Relaxed crystal structures

NaW2N3 (R3m), relaxed in r2SCAN:
{"group": "R3m", "cell": {"a": 2.892, "c": 26.348}, "sites": [["W", "3a", 0, 0, 0.0532], ["W", "3a", 0, 0, 0.9452], ["Na", "3a", 0, 0, 0.1677], ["N", "3a", 0, 0, 0.6658], ["N", "3a", 0, 0, 0.5657], ["N", "3a", 0, 0, 0.7662]]}

KW2N3 (R3m), relaxed in r2SCAN:
{"group": "R3m", "cell": {"a": 2.916, "c": 28.336}, "sites": [["W", "3a", 0, 0, 0.0488], ["W", "3a", 0, 0, 0.9485], ["K", "3a", 0, 0, 0.1669], ["N", "3a", 0, 0, 0.6653], ["N", "3a", 0, 0, 0.5726], ["N", "3a", 0, 0, 0.7582]]}

Li3W3N5 (R3m), relaxed in r2SCAN:
{"group": "R3m", "cell": {"a": 2.913, "c": 41.685}, "sites": [["W", "3a", 0, 0, 0.3682], ["W", "3a", 0, 0, 0.3001], ["W", "3a", 0, 0, 0.16], ["Li", "3a", 0, 0, 0.7656], ["Li", "3a", 0, 0, 0.8765], ["Li", "3a", 0, 0, 0.5803], ["N", "3a", 0, 0, 0.0004], ["N", "3a", 0, 0, 0.0636], ["N", "3a", 0, 0, 0.9361], ["N", "3a", 0, 0, 0.4646], ["N", "3a", 0, 0, 0.5252]]}

W3N5H3 (R3m), relaxed in r2SCAN:
{"group": "R3m", "cell": {"a": 2.909, "c": 40.972}, "sites": [["W", "3a", 0, 0, 0.7018], ["W", "3a", 0, 0, 0.6319], ["W", "3a", 0, 0, 0.496], ["N", "3a", 0, 0, -0.0016], ["N", "3a", 0, 0, 0.0627], ["N", "3a", 0, 0, 0.9355], ["N", "3a", 0, 0, 0.1334], ["N", "3a", 0, 0, 0.1925], ["H", "3a", 0, 0, 0.9107], ["H", "3a", 0, 0, 0.1081], ["H", "3a", 0, 0, 0.2172]]}

W3N5H3 (R3m), relaxed in HSE06:
{"group": "R3m", "cell": {"a": 2.894, "c": 41.921}, "sites": [["W", "3a", 0, 0, 0.7023], ["W", "3a", 0, 0, 0.634], ["W", "3a", 0, 0, 0.1637], ["N", "3a", 0, 0, 0.9994], ["N", "3a", 0, 0, 0.0622], ["N", "3a", 0, 0, 0.9384], ["N", "3a", 0, 0, 0.4683], ["N", "3a", 0, 0, 0.5262], ["H", "3a", 0, 0, 0.9142], ["H", "3a", 0, 0, 0.4441], ["H", "3a", 0, 0, 0.5502]]}
